Relaxed crystal structures

Cd15SnGe16N32 (P1), relaxed in r2SCANh:
{"group": "P1", "cell": {"a": 8.881, "b": 10.45, "c": 10.823, "alpha": 58.59, "beta": 90.19, "gamma": 79.83}, "sites": [["Sn", "1a", 0.5354, 0.0919, 0.2042], ["Cd", "1a", 0.5239, 0.1012, 0.6987], ["Cd", "1a", 0.0161, 0.5985, 0.452], ["Cd", "1a", 0.0232, 0.6042, 0.9475], ["Cd", "1a", 0.1009, 0.0215, 0.4897], ["Cd", "1a", 0.1019, 0.0217, 0.9903], ["Cd", "1a", 0.6006, 0.524, 0.2374], ["Cd", "1a", 0.6028, 0.5222, 0.7381], ["Cd", "1a", 0.8954, 0.9769, 0.2599], ["Cd", "1a", 0.9007, 0.9754, 0.7624], ["Cd", "1a", 0.4007, 0.4791, 0.0112], ["Cd", "1a", 0.3978, 0.4798, 0.5105], ["Cd", "1a", 0.4768, 0.8987, 0.0489], ["Cd", "1a", 0.4761, 0.9003, 0.5489], ["Cd", "1a", 0.9784, 0.3998, 0.3004], ["Cd", "1a", 0.9787, 0.3984, 0.8011], ["Ge", "1a", 0.3441, 0.2833, 0.3634], ["Ge", "1a", 0.349, 0.2782, 0.8632], ["Ge", "1a", 0.8441, 0.7795, 0.1115], ["Ge", "1a", 0.844, 0.7804, 0.61], ["Ge", "1a", 0.6505, 0.716, 0.3914], ["Ge", "1a", 0.6541, 0.7226, 0.8893], ["Ge", "1a", 0.1567, 0.2179, 0.1455], ["Ge", "1a", 0.1552, 0.2196, 0.6436], ["Ge", "1a", 0.7229, 0.1556, 0.4244], ["Ge", "1a", 0.7242, 0.1557, 0.9215], ["Ge", "1a", 0.2171, 0.6546, 0.1747], ["Ge", "1a", 0.2196, 0.6537, 0.6756], ["Ge", "1a", 0.2734, 0.8391, 0.3315], ["Ge", "1a", 0.2795, 0.8459, 0.8291], ["Ge", "1a", 0.7855, 0.3514, 0.0755], ["Ge", "1a", 0.7813, 0.3434, 0.5788], ["N", "1a", 0.3313, 0.2631, 0.045], ["N", "1a", 0.3197, 0.2741, 0.5377], ["N", "1a", 0.8157, 0.7712, 0.2852], ["N", "1a", 0.8189, 0.7743, 0.7832], ["N", "1a", 0.6792, 0.7284, 0.0561], ["N", "1a", 0.6776, 0.7284, 0.5558], ["N", "1a", 0.1817, 0.2259, 0.3112], ["N", "1a", 0.1823, 0.226, 0.8114], ["N", "1a", 0.7339, 0.1907, 0.0724], ["N", "1a", 0.73, 0.1779, 0.5829], ["N", "1a", 0.2157, 0.677, 0.334], ["N", "1a", 0.2288, 0.6802, 0.8321], ["N", "1a", 0.2707, 0.8191, 0.0122], ["N", "1a", 0.2712, 0.8183, 0.5128], ["N", "1a", 0.774, 0.3209, 0.2606], ["N", "1a", 0.7749, 0.3204, 0.7599], ["N", "1a", 0.1347, 0.0215, 0.1987], ["N", "1a", 0.1367, 0.0224, 0.6974], ["N", "1a", 0.637, 0.517, 0.4484], ["N", "1a", 0.6378, 0.5247, 0.9451], ["N", "1a", 0.8635, 0.9785, 0.4678], ["N", "1a", 0.8648, 0.9774, 0.9696], ["N", "1a", 0.3618, 0.4798, 0.2184], ["N", "1a", 0.364, 0.4771, 0.722], ["N", "1a", 0.4682, 0.8401, 0.2779], ["N", "1a", 0.4771, 0.8657, 0.7741], ["N", "1a", 0.9855, 0.3668, 0.0256], ["N", "1a", 0.9792, 0.3616, 0.5268], ["N", "1a", 0.5207, 0.1425, 0.3889], ["N", "1a", 0.5249, 0.1359, 0.8903], ["N", "1a", 0.0195, 0.6364, 0.1381], ["N", "1a", 0.0206, 0.636, 0.6408]]}
